Relaxed crystal structures

TiTa(PO4)3 (R-3), relaxed in r2SCAN:
{"group": "R-3", "cell": {"a": 8.601, "c": 22.111}, "sites": [["Ti", "6c", 0, 0, 0.1419], ["Ta", "6c", 0, 0, 0.3588], ["P", "18f", 0.2831, 0.0033, 0.248], ["O", "18f", 0.1595, 0.9588, 0.1941], ["O", "18f", 0.1958, 0.0252, 0.3057], ["O", "18f", 0.2031, 0.1607, 0.0938], ["O", "18f", 0.0202, 0.8241, 0.4081]]}

AlW(PO4)3 (R-3), relaxed in r2SCAN:
{"group": "R-3", "cell": {"a": 8.396, "c": 21.625}, "sites": [["Al", "6c", 0, 0, 0.1427], ["W", "6c", 0, 0, 0.3596], ["P", "18f", 0.2846, 0.0081, 0.2454], ["O", "18f", 0.1495, 0.9443, 0.1935], ["O", "18f", 0.1893, 0.013, 0.3073], ["O", "18f", 0.2056, 0.1487, 0.0935], ["O", "18f", 0.0081, 0.8202, 0.4086]]}

GeSb(PO4)3 (R-3), relaxed in r2SCAN:
{"group": "R-3", "cell": {"a": 8.162, "c": 21.91}, "sites": [["Ge", "6c", 0, 0, 0.1492], ["Sb", "6c", 0, 0, 0.3579], ["P", "18f", 0.2895, 0.0054, 0.2465], ["O", "18f", 0.1338, 0.9198, 0.1986], ["O", "18f", 0.2089, 0.0173, 0.3092], ["O", "18f", 0.2151, 0.131, 0.1009], ["O", "18f", -0.032, 0.7988, 0.413]]}

AlMo(PO4)3 (R-3), relaxed in r2SCAN:
{"group": "R-3", "cell": {"a": 8.401, "c": 21.545}, "sites": [["Al", "6c", 0, 0, 0.1423], ["Mo", "6c", 0, 0, 0.3606], ["P", "18f", 0.2841, 0.0082, 0.2457], ["O", "18f", 0.1503, 0.9458, 0.1932], ["O", "18f", 0.1885, 0.0116, 0.3077], ["O", "18f", 0.2054, 0.149, 0.0929], ["O", "18f", 0.0085, 0.8206, 0.4092]]}

ScMo(PO4)3 (R-3), relaxed in r2SCAN:
{"group": "R-3", "cell": {"a": 8.615, "c": 22.385}, "sites": [["Sc", "6c", 0, 0, 0.1404], ["Mo", "6c", 0, 0, 0.3579], ["P", "18f", 0.274, -0.008, 0.2488], ["O", "18f", 0.146, 0.9262, 0.1975], ["O", "18f", 0.1754, -0.0067, 0.3075], ["O", "18f", 0.2254, 0.1637, 0.0902], ["O", "18f", 0.0053, 0.8222, 0.4047]]}

InMo(PO4)3 (R-3), relaxed in r2SCAN:
{"group": "R-3", "cell": {"a": 8.595, "c": 22.484}, "sites": [["In", "6c", 0, 0, 0.1414], ["Mo", "6c", 0, 0, 0.3572], ["P", "18f", 0.2757, 0.9916, 0.2491], ["O", "18f", 0.1491, 0.92, 0.1976], ["O", "18f", 0.1716, 0.9864, 0.3071], ["O", "18f", 0.2291, 0.1588, 0.0883], ["O", "18f", -0.0032, 0.8175, 0.404]]}

LuMo(PO4)3 (R-3), relaxed in r2SCAN:
{"group": "R-3", "cell": {"a": 8.702, "c": 23.059}, "sites": [["Lu", "6c", 0, 0, 0.141], ["Mo", "6c", 0, 0, 0.356], ["P", "18f", 0.269, 0.9842, 0.2505], ["O", "18f", 0.1413, 0.9147, 0.2011], ["O", "18f", 0.1724, 0.9905, 0.3072], ["O", "18f", 0.233, 0.1733, 0.09], ["O", "18f", 0.0073, 0.8249, 0.4015]]}

HfV(PO4)3 (R-3), relaxed in r2SCAN:
{"group": "R-3", "cell": {"a": 8.52, "c": 22.189}, "sites": [["Hf", "6c", 0, 0, 0.1408], ["V", "6c", 0, 0, 0.3589], ["P", "18f", 0.2719, 0.9861, 0.2521], ["O", "18f", 0.1465, 0.9279, 0.198], ["O", "18f", 0.1766, -0.0045, 0.3093], ["O", "18f", 0.2243, 0.1651, 0.0909], ["O", "18f", 0.0033, 0.8248, 0.4049]]}

TlMo(PO4)3 (R-3), relaxed in r2SCAN:
{"group": "R-3", "cell": {"a": 8.62, "c": 22.85}, "sites": [["Tl", "6c", 0, 0, 0.1423], ["Mo", "6c", 0, 0, 0.3555], ["P", "18f", 0.2743, 0.9867, 0.2501], ["O", "18f", 0.1493, 0.9084, 0.199], ["O", "18f", 0.1664, 0.9787, 0.3066], ["O", "18f", 0.2372, 0.1596, 0.0869], ["O", "18f", 0.9906, 0.8147, 0.402]]}

AlMo(PO4)3 (P21/c), relaxed in r2SCAN:
{"group": "P2_1/n", "cell": {"a": 8.41, "b": 8.517, "c": 11.742, "beta": 89.78}, "sites": [["Al", "4e", 0.2475, 0.4678, 0.3817], ["Mo", "4e", 0.2507, 0.0324, 0.6193], ["P", "4e", 0.4704, 0.2371, -0.0063], ["P", "4e", 0.3852, 0.1201, 0.3486], ["P", "4e", 0.3974, 0.3903, 0.6357], ["O", "4e", 0.0738, 0.1034, 0.1259], ["O", "4e", 0.0685, 0.418, 0.8376], ["O", "4e", 0.3878, 0.1306, 0.0747], ["O", "4e", 0.3437, 0.3471, 0.937], ["O", "4e", 0.2966, 0.0126, 0.2711], ["O", "4e", 0.3422, 0.4977, 0.7382], ["O", "4e", 0.0705, 0.329, 0.3997], ["O", "4e", 0.0726, 0.147, 0.5683], ["O", "4e", 0.3475, 0.071, 0.4746], ["O", "4e", 0.2983, 0.4346, 0.5359], ["O", "4e", 0.3695, 0.2938, 0.335], ["O", "4e", 0.3452, 0.2214, 0.6748]]}

LuMo(PO4)3 (P21/c), relaxed in r2SCAN:
{"group": "P2_1/n", "cell": {"a": 8.708, "b": 8.912, "c": 12.332, "beta": 89.06}, "sites": [["Lu", "4e", 0.2506, 0.4723, 0.3795], ["Mo", "4e", 0.2464, 0.0306, 0.6136], ["P", "4e", 0.4708, 0.2582, 0.9959], ["P", "4e", 0.3966, 0.1153, 0.36], ["P", "4e", 0.3781, 0.3792, 0.6462], ["O", "4e", 0.0491, 0.1232, 0.1336], ["O", "4e", 0.0703, 0.4342, 0.8507], ["O", "4e", 0.4083, 0.1464, 0.0749], ["O", "4e", 0.3333, 0.3526, 0.9505], ["O", "4e", 0.3051, 0.015, 0.2888], ["O", "4e", 0.3376, 0.4737, 0.7523], ["O", "4e", 0.0679, 0.2984, 0.4034], ["O", "4e", 0.067, 0.1256, 0.5642], ["O", "4e", 0.3489, 0.0839, 0.4809], ["O", "4e", 0.2893, 0.443, 0.5545], ["O", "4e", 0.3951, 0.2804, 0.3392], ["O", "4e", 0.3149, 0.2178, 0.6742]]}

LuMo(PO4)3 (R3c), relaxed in r2SCAN:
{"group": "R3c", "cell": {"a": 8.742, "c": 22.961}, "sites": [["Lu", "6a", 0, 0, 0.1388], ["Mo", "6a", 0, 0, 0.354], ["P", "18b", 0.2911, 0.0293, 0.251], ["O", "18b", 0.1735, 0.9745, 0.1995], ["O", "18b", 0.2055, 0.0761, 0.3038], ["O", "18b", 0.2203, 0.234, 0.1021], ["O", "18b", 0.0775, 0.8762, 0.4014]]}
